Relaxed surfaces of Mg2IrSnSbO8 (C2)

Miller indices refer to the conventional cell with roughly a = 9.7 Å, b = 6.1 Å, c = 5.3 Å, beta = 98.7°. A slab's termination, or an adsorbate's site, needn't be the most stable one. Unless it was free, the lattice is the bulk crystal's, which may come from another functional.

A (100) slab with OH added as an adsorbate (1 H, 2 Ir, 4 Mg, 17 O, 2 Sb and 2 Sn atoms, net moment 1 μB), relaxed in r2SCAN with the first 14 atoms held:
28
Lattice="5.3709 0 0 0 6.0948 0 0 0 22.9538" pbc="T T F"
Mg 1.98 6.09 6.575
O 3.899 0.056 6.776
O 0.977 1.619 6.762
O 1.029 4.458 6.783
O 3.771 3.003 6.873
Sb 4.708 1.509 7.872
Ir 1.997 3.027 7.855
Sn 4.702 4.59 7.889
O 0.197 0.062 8.919
O 0.248 2.998 8.896
O 3.026 1.588 8.999
O 2.96 4.483 9.008
Mg 1.957 0.002 9.916
Mg 2.689 3.05 10.538
O 1.673 1.387 11.434
O 4.501 3.123 11.466
O 1.621 4.701 11.459
O 4.36 6.065 11.573
Sn 5.299 1.576 12.57
Sb 5.286 4.552 12.585
Ir 2.628 6.093 12.618
O 3.497 1.465 13.567
O 0.743 3.118 13.642
O 3.564 4.65 13.608
O 0.834 6.067 13.577
Mg 2.611 3.053 14.496
O 2.543 2.89 16.319
H 3.096 3.094 17.07

A (100) slab (2 Ir, 4 Mg, 16 O, 2 Sb and 2 Sn atoms), relaxed in r2SCAN with the first 14 atoms held:
26
Lattice="5.3709 0 0 0 6.0948 0 0 0 22.9538" pbc="T T F"
Mg 1.98 6.09 6.575
O 3.899 0.056 6.776
O 0.977 1.619 6.762
O 1.029 4.458 6.783
O 3.771 3.003 6.873
Sb 4.708 1.509 7.872
Ir 1.997 3.027 7.855
Sn 4.702 4.59 7.889
O 0.197 0.062 8.919
O 0.248 2.998 8.896
O 3.026 1.588 8.999
O 2.96 4.483 9.008
Mg 1.957 0.002 9.916
Mg 2.689 3.05 10.538
O 1.688 1.434 11.445
O 4.453 3.108 11.534
O 1.622 4.636 11.454
O 4.399 6.045 11.557
Sn 5.317 1.542 12.564
Sb 5.31 4.556 12.582
Ir 2.651 6.074 12.599
O 0.877 6.05 13.581
O 3.619 1.41 13.671
O 0.751 3.102 13.677
O 3.672 4.665 13.693
Mg 2.669 3.042 13.88

A (100) slab (2 Ir, 4 Mg, 16 O, 2 Sb and 2 Sn atoms), relaxed in HSE06+D4 with the first 14 atoms held:
26
Lattice="5.3709 0 0 0 6.0948 0 0 0 22.9538" pbc="T T F"
Mg 1.98 6.09 6.575
O 3.899 0.056 6.776
O 0.977 1.619 6.762
O 1.029 4.458 6.783
O 3.771 3.003 6.873
Sb 4.708 1.509 7.872
Ir 1.997 3.027 7.855
Sn 4.702 4.59 7.889
O 0.197 0.062 8.919
O 0.248 2.998 8.896
O 3.026 1.588 8.999
O 2.96 4.483 9.008
Mg 1.957 0.002 9.916
Mg 2.689 3.05 10.538
O 1.685 1.434 11.427
O 1.617 4.637 11.434
O 4.458 3.113 11.502
O 4.398 6.045 11.532
Sn 5.311 1.544 12.521
Sb 5.306 4.561 12.538
Ir 2.647 6.075 12.56
O 0.868 6.05 13.522
O 3.61 1.418 13.606
O 0.745 3.108 13.617
O 3.665 4.662 13.63
Mg 2.661 3.044 13.818

A (100) slab with OH added as an adsorbate (1 H, 2 Ir, 4 Mg, 17 O, 2 Sb and 2 Sn atoms, net moment 1 μB), relaxed in HSE06+D4 with the first 14 atoms held:
28
Lattice="5.3709 0 0 0 6.0948 0 0 0 22.9538" pbc="T T F"
Mg 1.98 6.09 6.575
O 3.899 0.056 6.776
O 0.977 1.619 6.762
O 1.029 4.458 6.783
O 3.771 3.003 6.873
Sb 4.708 1.509 7.872
Ir 1.997 3.027 7.855
Sn 4.702 4.59 7.889
O 0.197 0.062 8.919
O 0.248 2.998 8.896
O 3.026 1.588 8.999
O 2.96 4.483 9.008
Mg 1.957 0.002 9.916
Mg 2.689 3.05 10.538
O 1.672 1.374 11.416
O 4.505 3.13 11.44
O 1.62 4.716 11.441
O 4.354 6.067 11.556
Sn 5.296 1.581 12.536
Sb 5.282 4.558 12.548
Ir 2.628 0 12.59
O 3.483 1.459 13.498
O 3.553 4.655 13.547
O 0.829 6.068 13.521
O 0.738 3.125 13.576
Mg 2.597 3.057 14.495
O 2.505 2.832 16.261
H 2.95 2.985 17.086
